Relaxed structures: P4/nmm Bi2OS2(001) on Pm-3m BaSnO3(100)

1 cell of Bi2OS2(001) on 1 of BaSnO3(100), with [010] along [010]; the film is strained by +4.4% and +4.4% in the plane and −2.6% along its normal. The learned potential PET-MAD placed the film on the substrate, for up to three pairs of terminations. DFT then relaxed up to 6 Å on each side of the interface, with the rest of the substrate held and the rest of the film rigid, and the same atoms of each slab alone.

The interface (5 Ba, 8 Bi, 19 O, 8 S and 5 Sn atoms), relaxed in r2SCAN+rVV10:
45
Lattice="4.1233 0 0 0 4.1233 0 0 0 57.6" pbc="T T F"
O 2.059 2.06 6.563
Ba 0.001 4.122 6.687
O 0 2.06 8.623
Sn 2.061 2.059 8.602
O 2.062 4.122 8.623
O 2.061 2.062 10.672
Ba 4.121 4.12 10.701
O 2.062 0 12.736
O 0 2.062 12.736
Sn 2.062 2.062 12.736
Ba 0 0 14.797
O 2.062 2.062 14.797
O 2.062 0 16.859
O 0 2.062 16.859
Sn 2.062 2.062 16.859
Ba 0 0 18.921
O 2.062 2.062 18.921
O 2.062 0 20.984
O 0 2.062 20.982
Sn 2.061 2.062 20.976
O 2.06 2.062 23.035
Ba 0 4.123 23.061
O 2.068 0.001 25.108
Sn 2.058 2.062 25.073
O 4.119 2.063 25.096
Bi 4.101 4.113 27.412
S 2.086 2.064 27.627
S 4.087 0.022 29.916
Bi 1.875 2.2 31.213
O 1.943 0.074 32.405
O 4.011 2.156 32.404
Bi 3.926 0.145 33.597
S 1.988 2.117 34.898
Bi 2.061 2.067 37.386
S 3.947 0.117 37.648
S 1.889 2.23 40.706
Bi 4.113 0.038 40.981
S 4.048 0.068 43.468
Bi 1.875 2.2 44.772
O 1.943 0.074 45.964
O 4.011 2.156 45.963
Bi 3.926 0.145 47.157
S 2.005 2.111 48.429
Bi 2.196 2.067 50.894
S 3.935 0.044 51.081

The strained slab of P4/nmm Bi2OS2(001) alone (8 Bi, 4 O and 8 S atoms), relaxed in r2SCAN+rVV10:
20
Lattice="4.1233 0 0 0 4.1233 0 0 0 38.4" pbc="T T F"
S 1.999 2.26 7.303
Bi 4.091 3.994 7.488
S 4.05 0.05 9.953
Bi 1.855 2.211 11.229
O 1.922 0.086 12.421
O 3.99 2.168 12.421
Bi 3.906 0.157 13.614
S 1.967 2.128 14.915
Bi 2.04 2.079 17.403
S 3.926 0.129 17.665
S 1.869 2.241 20.723
Bi 4.092 0.05 20.998
S 4.027 0.08 23.485
Bi 1.855 2.211 24.789
O 1.922 0.086 25.98
O 3.99 2.168 25.98
Bi 3.906 0.157 27.173
S 1.985 2.123 28.446
Bi 2.175 2.079 30.911
S 3.915 0.056 31.097

The interface (5 Ba, 8 Bi, 19 O, 8 S and 5 Sn atoms), relaxed in r2SCAN+rVV10:
45
Lattice="4.1233 0 0 0 4.1233 0 0 0 60.48" pbc="T T F"
Sn 2.06 2.06 7.72
O 4.122 2.059 7.702
O 2.064 4.122 7.702
O 2.062 2.061 9.747
Ba 4.122 4.12 9.693
O 0.001 2.061 11.803
Sn 2.062 2.06 11.809
O 2.064 4.122 11.803
Ba 0 0 13.863
O 2.062 2.062 13.863
O 2.062 0 15.925
O 0 2.062 15.925
Sn 2.062 2.062 15.925
Ba 0 0 17.986
O 2.062 2.062 17.986
O 2.062 0 20.048
O 0 2.062 20.048
Sn 2.062 2.062 20.048
Ba 0 0 22.086
O 2.062 2.062 22.107
O 0.001 2.058 24.145
O 2.063 4.123 24.145
Sn 2.062 2.061 24.18
Ba 4.123 0.002 26.07
O 2.064 2.062 26.238
S 4.105 0.267 29.248
Bi 2.066 2.092 29.184
S 2.028 2.275 31.67
Bi 3.959 0.324 32.959
O 1.972 0.281 34.15
O 4.027 2.322 34.151
Bi 1.887 2.393 35.344
S 4.072 0.241 36.644
Bi 0.021 0.192 39.132
S 1.908 2.365 39.395
S 3.974 0.354 42.453
Bi 2.074 2.285 42.728
S 2.009 2.316 45.215
Bi 3.959 0.324 46.518
O 1.972 0.281 47.71
O 4.027 2.322 47.71
Bi 1.887 2.393 48.903
S 4.089 0.236 50.176
Bi 0.157 0.192 52.641
S 1.896 2.292 52.827
